Relaxed crystal structures

Na4Al4Si19 (I-43m), relaxed in r2SCAN:
{"group": "I-43m", "cell": {"a": 10.335}, "sites": [["Na", "8c", 0.1824, 0.1824, 0.1824], ["Al", "8c", 0.3636, 0.3636, 0.3636], ["Si", "2a", 0, 0, 0], ["Si", "12d", 0.25, 0.5, 0], ["Si", "24g", 0.4151, 0.4151, 0.138]]}

Na6AlAs3 (P63/m), relaxed in r2SCAN:
{"group": "P6_3/m", "cell": {"a": 8.099, "c": 8.894}, "sites": [["Al", "2c", "1/3", "2/3", 0.25], ["As", "6h", 0.3181, 0.9548, 0.25], ["Na", "12i", 0.3015, 0.9415, 0.5908]]}

KNa5AlAs3 (C2/m), relaxed in r2SCAN:
{"group": "C2/m", "cell": {"a": 8.429, "b": 14.347, "c": 8.525, "beta": 104.54}, "sites": [["Al", "4i", 0.1224, 0, 0.8653], ["As", "4i", 0.197, 0, 0.1723], ["As", "8j", 0.2352, 0.149, 0.7461], ["Na", "8j", 0.1452, 0.32, 0.9052], ["Na", "4i", 0.5476, 0, 0.2204], ["Na", "8j", 0.6122, 0.3602, 0.373], ["K", "4h", 0.5, 0.1593, 0.5]]}

KNa5AlAs3 (P-1), relaxed in r2SCAN:
{"group": "P-1", "cell": {"a": 8.081, "b": 8.595, "c": 8.487, "alpha": 98.06, "beta": 100.73, "gamma": 118.99}, "sites": [["Al", "2i", 0.1254, 0.1137, 0.8731], ["As", "2i", 0.217, 0.1771, 0.1909], ["As", "2i", 0.1375, 0.3984, 0.8061], ["As", "2i", 0.3273, 0.03, 0.7216], ["Na", "2i", 1.0377, 0.6812, 0.913], ["Na", "2i", 0.4607, 0.8109, 0.9159], ["Na", "2i", 0.4557, 0.5559, 0.1606], ["Na", "2i", 0.2822, 0.9179, 0.3277], ["Na", "2i", 1.1097, 0.1893, 0.4948], ["K", "2i", 0.2923, 0.6307, 0.5182]]}

Na4MgAlAs3 (P21/c), relaxed in r2SCAN:
{"group": "P2_1/n", "cell": {"a": 13.248, "b": 7.395, "c": 7.976, "beta": 90.18}, "sites": [["Al", "4e", 0.0817, 0.1444, 0.0751], ["Mg", "4e", 0.4182, 0.149, 0.0758], ["Na", "4e", 0.7474, 0.1582, 0.0807], ["As", "4e", 0.0705, 0.2842, 0.3654], ["As", "4e", 0.4322, 0.3019, 0.3867], ["As", "4e", 0.7414, 0.2692, 0.4321], ["Na", "4e", 0.0908, 0.0181, 0.666], ["Na", "4e", 0.4111, 0.0209, 0.6596], ["Na", "4e", 0.7496, 0.0039, 0.6949]]}

KNa3Li2AlAs3 (P-1), relaxed in r2SCAN:
{"group": "P-1", "cell": {"a": 7.611, "b": 8.462, "c": 8.479, "alpha": 94.18, "beta": 103.14, "gamma": 118.33}, "sites": [["Al", "2i", 0.1251, 0.1176, 0.8774], ["As", "2i", 0.2288, 0.1704, 0.1939], ["As", "2i", 0.1081, 0.3855, 0.7903], ["As", "2i", 0.3554, 0.0426, 0.7553], ["Na", "2i", 0.0653, 0.6952, 0.9086], ["Li", "2i", 0.5048, 0.8574, 0.9214], ["Na", "2i", 0.4388, 0.5507, 0.1462], ["Li", "2i", 0.2722, 0.8976, 0.2647], ["Na", "2i", 0.1069, 0.1901, 0.491], ["K", "2i", 0.3064, 0.6668, 0.5294]]}

KNa4LiAlAs3 (P-1), relaxed in r2SCAN:
{"group": "P-1", "cell": {"a": 7.824, "b": 8.58, "c": 8.393, "alpha": 97.16, "beta": 102.93, "gamma": 117.34}, "sites": [["Al", "2i", 0.1216, 0.1139, 0.8763], ["As", "2i", 0.2247, 0.1813, 0.1959], ["As", "2i", 0.1236, 0.3869, 0.7975], ["As", "2i", 0.3406, 0.0265, 0.7482], ["Na", "2i", 0.0771, 0.6992, 0.9241], ["Li", "2i", 0.5191, 0.8664, 0.9188], ["Na", "2i", 0.4415, 0.5607, 0.1457], ["Na", "2i", 0.2903, 0.9204, 0.3397], ["Na", "2i", 0.1057, 0.186, 0.4909], ["K", "2i", 0.2876, 0.6237, 0.5291]]}

K2Na9LiAl2As6 (P1), relaxed in r2SCAN:
{"group": "P1", "cell": {"a": 7.969, "b": 8.571, "c": 8.442, "alpha": 97.73, "beta": 101.86, "gamma": 118.47}, "sites": [["Al", "1a", 0.1235, 0.1139, 0.8747], ["Al", "1a", 0.8748, 0.8849, 0.1254], ["As", "1a", 0.2176, 0.1802, 0.1949], ["As", "1a", 0.7753, 0.8208, 0.807], ["As", "1a", 0.1347, 0.3953, 0.8016], ["As", "1a", 0.8675, 0.6043, 0.1953], ["As", "1a", 0.3289, 0.0212, 0.7331], ["As", "1a", 0.6632, 0.9658, 0.2646], ["Na", "1a", 0.0734, 0.7053, 0.9202], ["Na", "1a", 0.9576, 0.3202, 0.0806], ["Li", "1a", 0.5075, 0.8478, 0.9238], ["Na", "1a", 0.5403, 0.192, 0.0915], ["Na", "1a", 0.4473, 0.5588, 0.1506], ["Na", "1a", 0.5501, 0.4441, 0.8425], ["Na", "1a", 0.2854, 0.9197, 0.3336], ["Na", "1a", 0.7126, 0.0809, 0.6689], ["Na", "1a", 0.1049, 0.1868, 0.4921], ["Na", "1a", 0.8864, 0.8108, 0.504], ["K", "1a", 0.2929, 0.6292, 0.5264], ["K", "1a", 0.7182, 0.3787, 0.4878]]}

KNa5AlAs3 (P-1), relaxed in r2SCAN:
{"group": "P-1", "cell": {"a": 8.532, "b": 8.373, "c": 8.796, "alpha": 110.81, "beta": 76.69, "gamma": 121.81}, "sites": [["Al", "2i", 0.3187, 0.0388, 0.6315], ["As", "2i", 0.3833, -0.065, 0.3151], ["As", "2i", 0.3401, 0.3729, 0.7286], ["As", "2i", 0.0281, 0.7619, 0.7242], ["Na", "2i", -0.0053, 0.3377, 0.6367], ["Na", "2i", 0.6805, 0.3497, 0.5037], ["Na", "2i", 0.0217, 0.1232, 0.8948], ["Na", "2i", 0.6705, 0.4901, 0.8802], ["Na", "2i", 0.2997, 0.2472, 0.372], ["K", "2i", 0.3242, 0.7751, 0.9121]]}

KNa5AlAs3 (P21/c), relaxed in r2SCAN:
{"group": "P2_1/n", "cell": {"a": 14.247, "b": 8.613, "c": 8.232, "beta": 90.59}, "sites": [["Al", "4e", 0.0735, 0.1178, 0.0847], ["As", "4e", 0.0385, 0.2449, 0.3521], ["As", "4e", 0.4381, 0.3198, 0.3915], ["As", "4e", 0.7301, 0.3164, 0.4556], ["Na", "4e", 0.4076, 0.0761, 0.0867], ["Na", "4e", 0.3975, 0.4261, 0.0663], ["Na", "4e", 0.8334, 0.1292, 0.19], ["Na", "4e", 0.1012, 0.2026, 0.6842], ["Na", "4e", 0.7367, 0.1975, 0.7993], ["K", "4e", 0.3952, 0.0136, 0.6092]]}
